Relaxed structures: amorphous Sb31As18S41Te10

A learned potential made each cell by melting and quenching, and DFT then relaxed it at 0 K.

A cell of the glass, with its volume free (As18S40Sb30Te10), relaxed in r2SCAN+rVV10:
98
Lattice="14.0702 0 0 0 14.0702 0 0 0 14.0702" pbc="T T T"
Te 10.401 2.044 0.225
S 8.418 5.164 0.423
As 7.26 13.763 0.713
Sb 10.182 6.886 0.808
S 12.301 12.973 0.774
S 1.973 6.032 0.93
As 5.152 10.523 0.868
As 9.455 11.023 0.893
S 13.859 2.635 1.23
Te 0.137 9.634 1.265
As 5.064 12.873 1.289
As 11.92 3.804 1.542
As 7.38 9.672 1.51
S 3.207 2.412 1.65
Sb 5.774 3.57 2.278
Te 5.697 6.453 2.44
Sb 3.342 8.054 2.413
As 8.932 12.961 2.384
Sb 13.863 7.099 2.512
Sb 1.448 3.578 2.832
Sb 13.375 13.848 2.827
S 8.03 3.195 3.393
Sb 7.034 11.444 3.511
S 2.405 12.384 3.563
S 12.201 11.767 3.77
Te 11.145 1.221 3.931
As 13.869 10.129 3.851
S 1.742 7.26 4.099
Sb 3.437 0.602 4.17
S 12.448 8.411 4.187
S 4.771 9.332 4.182
S 9.71 6.194 4.314
As 8.059 7.672 4.473
S 1.293 1.784 4.577
S 4.754 3.426 4.582
S 13.052 4.701 4.887
Te 9.182 10.038 4.915
S 6.825 0.486 5.243
Sb 3.769 11.273 5.289
Sb 7.018 2.958 5.569
Sb 12.445 2.575 6.067
Sb 11.33 5.914 6.231
As 4.516 6.936 6.275
Sb 12.273 11.736 6.416
S 0.046 13.345 6.378
As 1.726 9.98 6.453
Te 10.119 13.558 6.553
S 3.392 0.265 6.712
Sb 1.877 4.489 6.712
S 10.363 3.679 6.792
Te 7.051 6.926 6.869
Sb 5.748 13.752 7.306
S 0.948 6.659 7.506
As 4.284 4.971 7.828
Sb 7.929 9.85 7.818
S 10.064 8.626 7.875
Sb 1.452 12.161 8.037
Sb 3.269 8.599 8.144
S 6.009 1.727 8.633
S 4.578 10.739 8.605
S 0.833 3.438 8.696
Te 9.225 12.243 8.907
S 13.301 11.564 9.151
As 13.065 9.306 9.345
S 3.638 5.918 9.75
Sb 11.516 1.211 9.806
Sb 2.522 1.803 9.812
Te 11.894 5.82 9.824
S 9.272 2.207 9.899
Sb 1.001 6.096 9.914
S 7.314 9.031 10.197
S 0.566 0.369 10.328
Sb 10.042 7.915 10.341
Sb 7.409 0.653 10.484
As 1.18 8.784 10.515
Sb 5.888 10.972 10.679
S 7.448 5.625 10.943
Sb 5.562 3.996 11.134
S 11.736 9.528 11.111
S 3.941 13.639 11.182
S 12.594 2.863 11.336
Sb 1.734 12.685 11.704
As 11.341 13.28 11.683
S 2.633 2.923 12.007
Sb 10.616 4.207 12.028
S 6.651 2.097 12.36
S 9.311 13.811 12.508
S 0.516 8.145 12.589
Te 4.146 9.674 12.559
Sb 2.483 6.604 12.769
S 9.394 8.235 13.027
Sb 6.934 6.663 13.143
As 8.041 12.004 13.197
S 5.005 4.964 13.329
As 12.507 0.656 13.383
Sb 3.735 1.047 13.361
As 12.22 5.496 13.779
S 1.659 13.819 13.857

A cell of the glass, with its volume free (As18S42Sb32Te10), relaxed in r2SCAN+rVV10:
102
Lattice="14.4041 0 0 0 14.4041 0 0 0 14.4041" pbc="T T T"
S 8.008 13.586 0.83
Sb 9.287 1.35 0.884
S 3.213 1.994 1.239
S 7.135 2.577 1.335
Sb 8.954 9.372 1.295
S 13.842 2.687 1.469
S 10.333 4.202 1.518
S 10.582 7.675 1.942
Sb 7.999 4.783 2.005
Te 4.515 5.954 1.99
S 2.276 10.557 2.018
As 2.078 6.938 2.093
Sb 2.375 12.955 2.417
S 10.177 11.011 2.628
Sb 0.285 0.977 3.023
As 1.416 4.772 2.955
S 13.878 8.747 3.209
Sb 8.508 12.795 3.23
Sb 4.468 2.356 3.351
As 13.441 5.331 3.39
S 5.721 0.218 3.516
Te 10.436 0.359 3.711
Sb 4.782 8.998 3.849
S 0.162 12.495 3.829
S 7.055 7.904 3.947
S 5.819 11.213 3.928
Sb 1.101 10.277 4.274
S 8.242 4.373 4.416
As 2.147 6.566 4.535
S 13.153 1.891 4.71
Sb 4.236 13.017 4.733
As 14.125 7.208 4.868
Te 2.336 1.576 5.015
Sb 12.053 12.017 5.158
Sb 6.163 5.259 5.398
As 13.638 4 5.453
S 10.282 7.51 5.52
S 11.416 4.298 5.808
Sb 7.599 1.657 5.911
Sb 8.112 8.428 6.187
S 9.729 11.538 6.166
S 13.255 10.17 6.34
S 5.639 3.034 6.557
As 4.435 8.54 6.611
Sb 11.084 2.1 6.973
S 12.732 13.526 7.059
S 2.259 8.572 7.21
Te 6.758 13.605 7.231
S 7.363 6.271 7.29
S 4.87 10.655 7.326
S 1.709 12.375 7.363
Sb 9.572 13.438 7.645
Sb 10.603 6.335 7.689
S 8.886 2.682 7.84
S 12.93 7.069 8.241
Sb 13.913 11.69 8.206
Sb 0.099 1.677 8.605
Sb 3.336 3.314 8.71
Sb 2.822 10.539 8.679
S 12.351 2.787 9.019
Te 9.711 8.758 9.061
As 3.836 0.878 9.71
As 7.035 8.305 9.72
As 6.283 1.079 9.897
S 1.208 3.328 10.047
As 6.754 4.428 10.029
Te 10.607 12.217 10.114
S 4.525 8.574 10.294
S 14.249 14.206 10.291
S 4.527 4.737 10.375
Sb 12.232 7.927 10.426
S 4.542 12.263 10.692
Sb 11.925 0.327 11.047
S 11.384 5.699 11.202
S 7.515 9.973 11.166
As 7.59 6.4 11.306
S 0.387 7.549 11.353
As 6.314 13.478 11.398
As 6.608 2.697 11.868
As 3.313 1.324 12.101
Sb 13.563 4.948 12.134
Sb 3.148 6.878 12.059
Sb 5.192 10.127 12.05
Te 9.032 1.691 12.235
S 14.041 10.941 12.491
Sb 2.089 13.346 12.467
Sb 9.239 12.848 12.71
S 12.754 2.542 12.799
Te 5.918 6.798 13.243
As 5.321 0.398 13.264
Te 10.38 10.042 13.259
Sb 0.288 8.743 13.501
S 2.08 5.02 13.615
S 2.753 8.851 13.553
As 11.598 13.846 13.591
As 0.354 2.097 13.878
S 0.347 14.225 14.109
Sb 4.137 3.94 14.315
S 13.048 5.909 14.394
Sb 10.616 6.15 14.38
Sb 12.594 11.49 14.402
Te 4.206 12.657 14.372

A cell of the glass, with its volume free (As18S40Sb30Te10), relaxed in r2SCAN+rVV10:
98
Lattice="14.1194 0 0 0 14.1194 0 0 0 14.1194" pbc="T T T"
Sb 6.793 9.212 0.254
As 11.877 2.791 0.39
Sb 11.618 9.864 0.409
Sb 7.07 13.234 0.373
Sb 0.834 6.695 0.484
As 9.808 4.182 0.606
S 6.586 5.525 0.567
As 13.715 13.544 0.602
S 3.295 13.464 0.755
S 9.582 8.577 1.027
Sb 2.49 11.114 1.235
S 3.463 3.906 1.664
S 6.569 11.205 1.666
S 10.995 11.874 1.955
S 0.264 4.963 2.084
S 0.806 8.675 2.091
Sb 5.639 2.836 2.194
Sb 1.629 0.138 2.377
S 4.086 7.555 2.42
Sb 11.973 1.609 2.804
Sb 6.342 6.572 2.773
As 12.78 8.922 2.835
Sb 12.199 5.76 2.986
Te 9.223 0.986 3.221
S 1.61 12.013 3.355
Sb 8.77 8.806 3.479
As 12.275 11.289 3.64
S 4.57 1.307 3.795
S 6.24 4.439 3.994
S 9.412 6.507 4.216
Sb 2.463 6.71 4.155
S 12.114 3.542 4.294
S 1.649 3.385 4.783
S 1.829 8.928 5.149
Sb 9.22 2.892 5.341
S 13.145 6.289 5.316
Te 10.564 10.106 5.313
As 7.674 12.254 5.253
S 0.024 0.071 5.467
Sb 3.949 2.913 5.614
Sb 13.399 8.661 5.646
As 4.587 10.801 5.609
As 5.398 13.138 5.976
Te 7.006 9.834 6.13
S 3.928 6.562 6.166
S 7.148 1.893 6.365
Sb 0.756 2.129 6.681
Sb 9.463 6.953 6.736
S 7.08 6.358 6.792
S 9.067 12.885 6.885
Sb 12.508 13.268 7.02
S 2.986 1.198 7.101
Te 11.026 1.655 7.291
Sb 2.495 8.127 7.469
S 0.483 10.897 7.807
S 9.778 4.726 7.88
Sb 12.265 4.446 8.003
As 4.098 10.281 7.954
Sb 8.102 0.606 8.216
As 2.416 12.085 8.296
Te 5.689 13.244 8.584
S 5.132 3.823 8.92
S 1.677 5.148 9.005
S 13.676 14.077 9.041
Te 12.323 7.14 9.113
S 8.398 8.469 9.242
Sb 7.085 6.3 9.256
S 4.8 7.345 9.528
As 13.474 10.227 9.643
S 10.641 11.995 9.925
S 12.818 3.41 10.211
Sb 3.711 5.253 10.343
Te 2.693 1.159 10.511
Sb 5.406 1.977 10.564
Sb 10.252 8.157 10.877
Te 2.409 11.95 10.948
Sb 12.869 12.628 10.87
Sb 0.05 5.323 10.963
Te 1.369 9.322 11.019
As 9.092 13.24 11.024
Sb 5.573 10.986 11.31
As 10.588 1.085 11.437
As 8.792 2.84 11.529
S 8.956 6.415 12.026
As 10.376 4.663 12.34
S 7.974 10.297 12.41
S 5.652 13.167 12.493
S 5.376 3.21 12.747
S 1.484 4.147 12.802
S 0.075 0.803 12.988
S 4.654 9.499 13.015
Sb 2.321 1.814 13.221
As 9.209 12.057 13.269
Te 12.371 6.983 13.605
Sb 4.219 5.186 13.831
As 10.466 0.812 13.892
As 8.405 2.24 13.931
S 0.363 11.534 14.069

A cell of the glass, with its volume free (As18S42Sb32Te10), relaxed in r2SCAN+rVV10:
102
Lattice="14.289 0 0 0 14.289 0 0 0 14.289" pbc="T T T"
Sb 0.676 7.446 0.037
As 5.128 8.303 0.023
S 11.207 12.187 0.137
Sb 2.356 13.317 0.185
S 0.678 0.721 0.797
S 14.17 4.234 0.837
Te 11.091 5.461 0.795
S 9.6 9.19 0.793
Sb 9.683 3.03 0.872
S 8.032 13.233 1.072
S 11.669 1.61 1.212
S 3.777 6.838 1.191
Sb 8.683 6.914 1.318
Te 4.592 0.024 1.634
S 6.512 4.471 1.705
S 3.244 3.302 1.839
As 13.995 10.89 2.13
Sb 10.145 12.674 2.291
As 1.764 12.258 2.587
Sb 1.437 4.583 2.713
As 9.022 10.193 2.733
Te 3.584 10.383 2.887
Te 0.57 8.654 3.127
Sb 7.257 1.595 3.211
S 9.26 3.017 3.328
S 6.176 7.991 3.339
As 5.38 12.394 3.338
Sb 5.271 5.682 3.514
As 9.715 6.807 3.798
As 10.876 8.998 3.82
S 12.758 11.716 3.865
As 13.498 13.89 3.972
Sb 2.463 0.358 4.288
S 0.547 2.87 4.351
Sb 12.372 3.247 4.534
S 8.021 13.846 4.457
As 11.392 0.689 4.686
As 7.682 7.526 5.001
S 7.107 5.361 5.185
S 4.291 13.163 5.194
S 6.09 2.256 5.322
Sb 0.515 6.832 5.623
S 0.632 13.684 5.714
S 12.455 6.267 5.886
S 10.177 9.355 5.962
Sb 3.351 10.406 5.99
Sb 10.677 11.782 6.103
As 3.214 4.395 6.221
S 3.623 7.867 6.385
Te 6.072 10.812 6.464
Sb 7.371 0.543 6.661
S 9.229 2.147 6.896
Sb 2.941 1.849 7.006
S 12.366 3.082 7.021
As 11.267 1.117 7.172
S 0.269 8.544 7.329
S 12.65 11.515 7.459
S 1.589 5.172 7.601
As 5.317 4.444 7.692
Sb 6.381 8.293 7.697
Sb 12.202 7.657 7.971
S 9.835 5.633 8.096
S 9.397 12.495 8.107
Te 2.994 12.846 8.457
S 1.153 2.095 8.635
As 5.069 2.098 8.58
Sb 2.637 7.246 8.658
S 8.496 9.118 8.712
Sb 0.41 14.04 8.849
S 4.512 5.679 9.406
Sb 11.449 12.416 9.525
S 13.22 6.065 9.582
S 5.095 9.102 9.764
Sb 11.279 4.606 9.884
Sb 8.182 6.024 9.916
S 7.66 3.533 9.994
Te 0.447 10.221 10.166
As 7.399 0.016 10.342
As 6.097 12.2 10.344
Sb 3.816 2.985 10.773
Sb 7.299 9.81 10.777
Te 10.916 9.942 10.847
Sb 2.345 12.085 11.111
S 0.752 13.955 11.335
S 9.983 5.981 11.544
As 9.434 13.557 11.457
As 6.279 3.539 11.782
S 3.97 0.788 12.043
Te 2.217 6.36 12.037
S 10.135 1.307 12.123
S 13.357 2.708 12.25
Sb 3.369 8.936 12.326
Sb 6.37 0.944 12.632
Sb 13.191 10.385 12.552
Te 5.669 11.788 12.923
S 6.142 6.718 13.082
S 12.836 8.061 13.241
Sb 12.272 0.683 13.271
Sb 8.765 11.824 13.486
Sb 1.128 2.745 13.625
S 1.677 9.71 14.022
Sb 4.752 4.871 14.227

A cell of the glass, with its volume free (As18S40Sb30Te10), relaxed in r2SCAN+rVV10:
98
Lattice="14.2105 0 0 0 14.2105 0 0 0 14.2105" pbc="T T T"
Sb 10.475 8.76 0.09
S 11.776 10.899 0.234
Sb 13.643 13.764 0.668
Sb 1.243 3.182 1.039
S 0.38 7.266 1.046
S 1.543 0.738 1.107
S 3.746 3.12 1.491
S 2.838 9.965 1.601
As 7.374 0.472 1.762
S 5.356 13.679 1.907
S 12.74 2.59 2.172
Te 8.097 10.338 2.153
S 11.35 7.973 2.271
S 8.9 3.763 2.358
Sb 4.98 7.85 2.543
Sb 10.02 12.387 2.587
Sb 2.65 12.217 2.747
As 12.161 4.681 2.821
S 5.77 5.468 2.948
Sb 1.214 8.647 2.923
Te 14.045 12.047 2.91
Sb 8.167 5.977 3.145
S 1.579 3.639 3.45
S 8.176 13.792 3.681
S 2.989 7.124 3.764
Sb 9.813 8.979 3.955
Sb 13.762 1.509 4.208
As 0.067 5.153 4.156
S 11.037 11.09 4.4
S 11.494 0.513 4.667
S 6.352 8.423 4.732
S 3.248 11.483 4.949
Sb 9.731 2.225 4.989
As 11.286 4.426 5.149
S 3.1 1.242 5.436
S 8.074 5.346 5.563
Sb 5.779 6.272 5.742
Sb 6.264 11.696 5.66
As 5.184 1.99 5.895
As 13.453 3.592 5.917
S 13.221 7.53 5.924
As 0.054 10.701 6.284
S 8.632 11.62 6.629
As 11.507 8.75 6.7
Te 0.125 13.278 6.767
Sb 2.933 13.523 6.99
Te 6.112 14.137 7.246
Sb 1.87 5.435 7.301
As 1.907 9.361 7.346
S 9.47 1.772 7.432
S 5.517 10.314 7.653
Sb 10.923 14.011 7.736
As 8.646 8.528 7.824
As 13.736 6.61 7.934
As 4.898 3.427 7.977
S 10.507 7.252 8.093
As 12.787 10.218 8.218
Sb 7.48 4.139 8.506
Te 6.621 6.915 8.551
S 3.217 6.966 8.648
S 12.665 1.352 8.694
Sb 3.446 10.976 8.885
S 2.515 0.882 8.989
Sb 7.889 11.859 8.967
As 0.31 8.665 9.115
S 1.47 4.043 9.294
S 8.797 9.668 9.772
S 9.731 13.384 9.839
Sb 4.896 1.6 10.017
Sb 0.43 14.052 10.169
S 12.311 4.625 10.322
Sb 2.907 5.426 10.708
Sb 11.723 2.278 10.833
S 3.832 9.318 10.772
Te 6.817 3.672 11.168
S 12.858 11.988 11.297
S 5.807 12.246 11.313
Sb 10.605 5.801 11.68
S 0.853 6.236 11.814
S 1.993 12.745 11.765
S 13.844 1.549 11.916
Te 3.031 2.433 12.033
Sb 5.842 7.302 12.365
Sb 10.67 11.804 12.364
As 6.413 14.048 12.534
S 12.018 7.587 12.704
Sb 4.33 10.817 12.676
Sb 0.311 11.579 13.134
Sb 1.733 7.959 13.316
S 10.862 4.045 13.438
Te 10.163 0.176 13.451
S 6.258 9.436 13.489
As 4.864 2.437 13.932
Te 8.044 6.482 14.019
Sb 8.513 3.677 14.082
As 4.453 14.185 14.096
Te 3.884 6.276 14.158
As 8.031 13.055 14.153

A cell of the glass, with its volume free (As18S42Sb32Te10), relaxed in r2SCAN+rVV10:
102
Lattice="14.4189 0 0 0 14.4189 0 0 0 14.4189" pbc="T T T"
As 4.426 7.372 0.12
S 5.603 9.302 0.134
S 12.586 14.382 0.248
S 10.932 6.543 0.363
Sb 8.865 7.878 0.483
Sb 12.946 7.936 0.535
S 4.053 2.782 0.584
S 1.727 14.35 0.634
As 14.176 11.475 0.807
Sb 5.791 1.147 1.027
S 1.474 10.161 1.296
As 9.261 1.557 1.519
Te 0.381 2.953 1.535
S 9.86 12.724 1.519
S 7.484 3.093 1.615
S 10.98 2.964 1.875
Te 1.705 6.349 2.084
Sb 14.162 13.879 2.096
Sb 8.101 11.095 2.323
S 9.799 9.301 2.381
Sb 4.38 9.823 2.392
As 13.796 5.206 2.47
S 5.115 12.197 2.556
S 12.872 8.602 2.976
As 11.459 12.714 3.052
Sb 0.838 8.851 3.42
S 4.898 1.17 3.527
S 6.37 8.764 3.454
S 8.885 0.884 3.669
Sb 3.398 13.634 3.726
S 5.068 4.954 3.843
Sb 7.089 3.575 4.107
As 8.342 6.009 4.118
As 11.003 0.437 4.257
S 10.429 5.163 4.324
Sb 3.146 3.585 4.52
S 0.753 11.646 4.686
S 8.401 11.665 4.693
Sb 10.688 10.769 4.793
S 3.42 9.347 5.073
Te 13.755 4.743 5.16
Sb 1.849 6.17 5.419
S 1.192 0.911 5.464
Sb 11.742 6.835 5.595
Sb 5.849 9.413 5.778
Sb 13.766 13.66 5.903
S 8.757 8.571 6.358
Te 4.277 13.019 6.364
As 10.327 14.259 6.596
S 7.4 2.027 6.694
S 5.543 7.132 6.663
S 14.336 9.017 6.666
Sb 1.885 10.76 6.662
Sb 7.909 6.277 6.831
S 11.179 12.134 6.83
S 3.639 2.876 6.885
S 12.134 0.848 7.42
Sb 2.264 0.307 7.603
Sb 5.88 3.689 7.618
S 1.974 6.065 7.953
S 0.435 12.98 7.987
Te 11.024 5.812 8.081
S 0.406 2.726 8.229
Sb 8.923 9.64 8.62
Sb 0.09 7.628 8.663
Sb 3.666 8.425 8.745
Sb 7.566 0.896 8.952
As 11.437 8.801 9.034
Te 5.181 10.821 9.609
Sb 12.853 3.032 9.689
S 7.948 7.638 9.668
S 9.516 2.135 9.777
S 5.952 2.592 9.784
Sb 1.929 3.687 9.946
S 1.59 9.111 9.957
Te 12.142 11.203 10.146
Sb 10.793 0.038 10.203
As 3.069 12.147 10.439
As 4.633 6.737 10.633
As 4.363 14.235 10.96
S 12.865 0.983 11.089
Sb 10.823 7.396 11.215
S 14.362 4.19 11.293
Te 2.248 1.241 11.544
Sb 6.513 8.389 11.564
S 13.217 7.667 11.862
As 7.738 0.201 12.006
Sb 13.69 10.08 12.131
As 3.034 7.248 12.45
S 9.872 14.177 12.543
S 7.577 6.331 12.695
Te 9.689 9.611 12.709
Sb 4.743 3.866 12.905
As 3.055 11.499 12.855
S 2.538 5.129 12.989
Te 6.882 12.421 13.177
Sb 0.837 12.988 13.173
S 7.227 1.959 13.252
As 4.494 13.481 13.348
As 12.012 10.376 14.225
Sb 12.487 2.402 14.388
As 6.181 5.655 14.355
